Relaxed surfaces of Co2ZnGa4Ge (P-1)

Miller indices refer to the conventional cell with roughly a = 6.3 Å, b = 6.3 Å, c = 6.3 Å, alpha = 89.8°, beta = 89.8°, gamma = 90.5°. A slab's termination, or an adsorbate's site, needn't be the most stable one. Unless it was free, the lattice is the bulk crystal's, which may come from another functional.

A (111) slab (12 Co, 24 Ga, 6 Ge and 6 Zn atoms), relaxed in r2SCAN+rVV10 with the first 16 atoms held:
48
Lattice="8.7077 0 0 4.235 7.6173 0 0 0 24.202" pbc="T T F"
Ga 1.862 1.175 10.613
Ga 4.45 0.053 10.828
Zn 2.213 3.862 10.828
Ga 11.273 6.548 11.044
Ga 8.341 3.347 11.671
Ga 6.958 5.607 11.795
Co 5.895 3.41 11.919
Ge 3.93 2.388 12.499
Co 2.967 0.195 12.591
Ga 6.623 1.331 12.63
Zn 4.386 5.14 12.63
Co 1.571 2.468 12.669
Ge 0.608 0.275 12.761
Co 11.586 6.87 13.341
Ga 10.523 4.673 13.464
Ga 9.14 6.933 13.589
Ga 10.965 6.476 6.852
Zn 6.504 1.291 7.057
Ga 4.318 5.055 7.14
Ga 6.283 3.63 7.461
Ga 3.989 0.833 8.182
Ga 2.515 3.079 8.261
Co 1.657 0.915 8.387
Zn 8.619 2.609 8.488
Ga 6.505 6.307 8.643
Ge 12.605 7.494 8.853
Co 11.558 5.277 9.025
Co 10.186 7.519 9.076
Ge 9.237 5.362 9.183
Co 7.262 4.323 9.648
Ga 6.323 2.082 9.915
Ga 4.839 4.457 9.985
Ga 6.12 3.647 14.231
Zn 6.553 6.397 14.406
Ga 8.856 2.627 14.481
Ga 2.671 1.468 14.644
Ga 3.901 5.84 15.41
Ga 6.919 0.53 15.525
Co 10.18 5.925 15.47
Co 7.257 2.773 16.122
Ge 8.248 4.912 16.16
Co 5.922 4.95 16.167
Ga 2.38 4.002 16.531
Zn 4.611 0.094 16.554
Ge 4.933 2.836 16.769
Co 2.849 1.741 16.853
Ga 6.276 7.151 16.968
Ga 9.242 1.974 17.1

A (111) slab (24 Co, 48 Ga, 12 Ge and 12 Zn atoms), relaxed in r2SCAN+rVV10:
96
Lattice="8.8333 0 0 -0.0151 15.0179 0 0 0 24.829" pbc="T T F"
Ga 6.595 6.139 6.987
Ga 2.044 13.916 7.028
Zn 6.645 13.921 6.993
Ga 8.725 12.746 7.189
Ga 7.49 1.255 7.937
Ga 1.351 1.346 8.023
Ga 3.011 8.773 8.035
Ga 5.843 8.903 8.083
Co 8.771 3.21 8.205
Co 4.35 10.69 8.193
Ga 6.507 3.803 8.287
Zn 6.654 11.407 8.301
Ge 4.437 13.037 8.284
Zn 2.277 3.763 8.412
Ge 0.169 5.505 8.354
Ga 2.15 11.368 8.421
Co 7.514 7.427 8.809
Co 3.094 14.945 8.818
Ge 4.363 1.891 8.851
Co 1.296 7.477 8.944
Ge 8.779 9.377 8.895
Co 5.708 14.991 8.9
Ga 3.067 6.04 9.419
Co 0.025 11.626 9.396
Co 4.461 4.076 9.488
Ga 5.793 6.11 9.713
Ga 7.413 13.621 9.729
Ga 1.349 13.702 9.771
Ga 0.046 2.996 10.435
Ga 4.47 10.474 10.432
Zn 2.278 1.224 10.623
Ga 6.567 1.302 10.567
Ga 2.12 8.716 10.663
Zn 6.698 8.668 10.666
Ga 8.738 6.899 10.821
Ga 4.351 14.469 10.827
Ga 2.998 3.72 11.318
Ga 7.418 11.194 11.269
Ga 5.813 3.778 11.421
Ga 1.382 11.285 11.384
Co 4.358 5.736 11.66
Co 8.767 13.244 11.685
Ge 0.054 0.502 12.037
Ge 4.465 8.002 12.04
Co 1.353 2.443 12.44
Co 7.471 2.38 12.389
Ga 2.192 6.177 12.35
Zn 6.6 6.18 12.429
Co 3.041 9.892 12.396
Co 5.767 9.949 12.433
Zn 2.208 13.661 12.4
Ga 6.617 13.664 12.479
Ge 8.77 4.322 12.792
Ge 4.343 11.84 12.789
Co 0.041 6.598 13.144
Co 4.45 14.106 13.169
Ga 3.011 1.045 13.408
Ga 7.427 8.557 13.445
Ga 5.826 1.103 13.511
Ga 1.391 8.647 13.56
Ga 4.457 5.373 14.003
Ga 0.071 12.942 14.008
Zn 6.546 3.6 14.206
Ga 6.688 11.126 14.166
Zn 2.11 11.173 14.163
Ga 2.256 3.521 14.262
Ga 8.778 1.828 14.394
Ga 4.338 9.367 14.397
Ga 7.459 6.139 15.058
Ga 1.396 6.22 15.1
Ga 3.016 13.732 15.116
Co 4.362 0.748 15.341
Co 8.784 8.216 15.433
Ga 5.742 13.802 15.41
Co 3.101 4.85 15.929
Ge 0.03 10.465 15.934
Co 7.513 12.364 15.885
Ge 4.46 2.932 15.978
Co 5.714 4.896 16.011
Co 1.295 12.415 16.02
Zn 6.547 1.06 16.417
Ga 6.659 8.473 16.409
Ga 2.317 1.021 16.542
Ge 4.371 6.804 16.545
Zn 2.155 8.434 16.528
Ge 8.64 14.337 16.475
Co 0.053 1.613 16.624
Co 4.459 9.151 16.636
Ga 2.966 10.938 16.746
Ga 7.473 3.478 16.806
Ga 5.798 11.068 16.794
Ga 1.333 3.569 16.892
Ga 0.083 7.095 17.64
Zn 2.164 5.92 17.836
Ga 6.764 5.925 17.801
Ga 2.213 13.703 17.842

A (-111) slab (12 Co, 24 Ga, 6 Ge and 6 Zn atoms), relaxed in r2SCAN+rVV10 with the first 16 atoms held:
48
Lattice="8.7328 0 0 -4.2452 7.6116 0 0 0 24.1409" pbc="T T F"
Ge 5.645 3.788 10.605
Ga 3.004 3.913 10.687
Co 4.471 5.863 10.847
Ga -0.111 0.541 11.397
Co 1.353 2.495 11.55
Co -1.36 2.635 11.568
Ga -2.126 6.371 11.559
Zn 2.24 6.371 11.559
Ga 0.104 4.589 11.721
Co 0.009 6.879 12.271
Ga 5.722 1.218 12.432
Ge 3.081 1.343 12.513
Ga 4.339 5.591 13.178
Zn 2.178 3.848 13.357
Ga 6.544 3.848 13.357
Ga 0.017 2.105 13.536
Ge 1.538 1.339 7.005
Ga 7.292 1.394 7.269
Co 0.158 3.095 7.372
Ga 0.027 5.553 7.463
Zn -2.144 3.926 7.625
Ga 2.311 3.928 7.685
Ga 4.491 2.009 7.959
Co 3.071 0.037 8.052
Co 1.427 7.526 8.083
Co 4.393 4.256 8.727
Ga -2.874 6.183 8.678
Ge 3.128 6.225 8.802
Ga 2.11 1.401 9.636
Ga -0.083 2.969 9.588
Zn 6.513 1.245 9.826
Ga 0.09 7.152 9.956
Ge 1.361 6.463 14.194
Ga -1.436 6.559 14.242
Co 4.339 0.83 14.503
Ga 4.247 3.136 15.016
Co 5.688 5.086 15.118
Co 3.016 5.206 15.128
Ga 4.475 7.277 15.352
Ga 6.412 1.322 15.476
Zn 2.18 1.211 15.672
Co -0.128 1.987 15.777
Ga 1.403 3.729 15.91
Ge -1.314 3.895 16.024
Ga -0.025 7.326 16.725
Zn -2.206 6.428 17.115
Ga 2.247 6.471 17.058
Ga 4.381 5.221 17.226

A (1-11) slab (12 Co, 24 Ga, 6 Ge and 6 Zn atoms), relaxed in r2SCAN+rVV10 with the first 16 atoms held:
48
Lattice="8.7328 0 0 -4.2382 7.6067 0 0 0 24.1705" pbc="T T F"
Ga 0.014 1.976 10.608
Zn -2.06 3.764 10.775
Ga 2.306 3.764 10.775
Ga 4.598 5.552 10.942
Ga 5.846 1.218 11.584
Ge 3.206 1.182 11.729
Co 0.233 6.794 11.861
Ga 0.101 4.501 12.364
Co 1.478 2.469 12.504
Co -1.235 2.497 12.643
Zn -1.998 6.286 12.574
Ga 2.368 6.286 12.574
Ga 0.142 0.464 12.783
Co 4.504 5.778 13.286
Ge 5.77 3.783 13.418
Ga 3.129 3.747 13.563
Ga 4.462 5.131 6.896
Zn 2.357 6.332 6.979
Ga -2.09 6.388 7.093
Ga 0.196 7.242 7.394
Ga 1.427 3.817 8.135
Ge -1.285 3.651 8.203
Co 0.104 1.905 8.353
Zn 6.521 1.153 8.48
Ga 2.305 1.22 8.606
Ga 4.472 7.195 8.761
Co 5.83 5.046 8.95
Ga 4.507 3.052 9.125
Co 3.153 5.081 9.062
Co 4.374 0.749 9.624
Ge 1.533 6.471 9.884
Ga -1.269 6.387 9.952
Ga 0.125 7.042 14.188
Ga 6.656 1.237 14.381
Zn 2.268 1.258 14.421
Ga 0.19 2.904 14.544
Ga -2.775 6.193 15.326
Co 4.616 4.171 15.405
Ge 3.226 6.046 15.448
Co 1.559 7.486 16
Co -1.057 7.522 16.135
Ga 4.495 1.926 16.175
Zn 2.414 3.794 16.45
Ga -2.031 3.897 16.495
Ga 0.249 5.481 16.685
Co 0.131 3.027 16.777
Ga 7.379 1.247 17.01
Ge 1.626 1.331 17.006

A (101) slab (24 Co, 48 Ga, 12 Ge and 12 Zn atoms), relaxed in r2SCAN+rVV10:
96
Lattice="10.6062 0 0 -3.5094 10.2003 0 0 0 27.274" pbc="T T F"
Ga 7.458 2.882 7.203
Zn 5.206 7.245 7.239
Ga 0.271 7.839 7.167
Ga -0.594 3.334 7.372
Ga 5.605 4.829 7.357
Ga 2.852 8.323 7.398
Ge 3.455 3.875 8.496
Ga 6.26 0.481 8.624
Co 5.468 2.666 8.592
Ge 7.097 9.053 8.596
Co 4.781 9.231 8.636
Co 1.183 4.218 8.707
Co -1.555 7.793 8.681
Ga -0.742 5.639 8.785
Zn 3.531 1.236 8.901
Ga 8.913 1.25 8.937
Zn 7.193 6.279 8.878
Ga 1.962 6.362 8.989
Ga 0.992 1.999 9.377
Ge 0.219 8.879 9.664
Ge 7.241 3.69 9.751
Ga 4.552 7.153 9.836
Co -1.104 3.39 9.874
Co 2.467 8.524 9.894
Co -1.756 10.075 9.944
Co 5.298 4.939 9.957
Ga 4.961 2.749 10.918
Ga 0.748 4.336 11.009
Ga -2.091 7.891 10.96
Ga 4.389 9.528 10.969
Ga 3.365 5 11.208
Zn 5.383 0.115 11.349
Ga 10.534 0.111 11.308
Zn -1.789 5.235 11.287
Ga 6.249 5.906 11.836
Ga 2.766 0.718 11.851
Ga 9.048 2.365 11.897
Ga 2.008 7.421 11.879
Co 1.805 5.197 12.93
Co 8.859 0.151 12.951
Co 4.653 1.702 12.999
Co 8.199 6.806 13.009
Ge 6.905 1.434 13.337
Ge -0.149 6.51 13.275
Ga 6.171 8.176 13.288
Ga 2.656 3.063 13.387
Zn -0.006 3.823 13.637
Ga 5.297 3.823 13.637
Ga -1.76 8.924 13.637
Zn 3.543 8.924 13.637
Ga 7.938 4.584 13.887
Ge 3.689 6.213 13.937
Ge 0.138 1.137 13.999
Ga 0.914 9.672 13.986
Co 2.396 0.84 14.265
Co 8.789 2.45 14.344
Co 5.942 5.944 14.275
Co 1.736 7.495 14.323
Ga 8.586 0.226 15.395
Ga 4.346 1.741 15.438
Ga 1.546 5.282 15.377
Ga 7.829 6.929 15.423
Zn 5.212 7.532 15.925
Zn 1.778 2.412 15.987
Ga 0.061 7.536 15.966
Ga 7.23 2.647 16.066
Ga -0.76 3.311 16.265
Ga 2.696 8.319 16.305
Ga -1.429 9.957 16.314
Ga 5.634 4.898 16.356
Co 5.297 2.708 17.317
Co -1.765 7.772 17.33
Ga 6.043 0.494 17.438
Co 1.093 4.256 17.4
Co 4.618 9.323 17.38
Ge 3.354 3.957 17.523
Ge 6.866 8.968 17.61
Ga -1.003 5.648 17.897
Ga 8.632 1.285 18.285
Ga 1.682 6.397 18.337
Zn 3.402 1.368 18.396
Zn 7.063 6.411 18.373
Ga 0.73 2.008 18.489
Co 9.411 3.429 18.567
Ga 4.335 7.166 18.649
Co 2.304 8.616 18.638
Co -1.966 10.054 18.593
Co 5.127 4.981 18.682
Ge -0.011 8.794 18.678
Ge 7.14 3.772 18.778
Ga 4.99 2.818 19.917
Ga 0.583 4.312 19.902
Ga 4.233 9.524 19.876
Zn 5.388 0.402 20.035
Ga 3.136 4.765 20.071
Ga 6.814 10.008 20.107
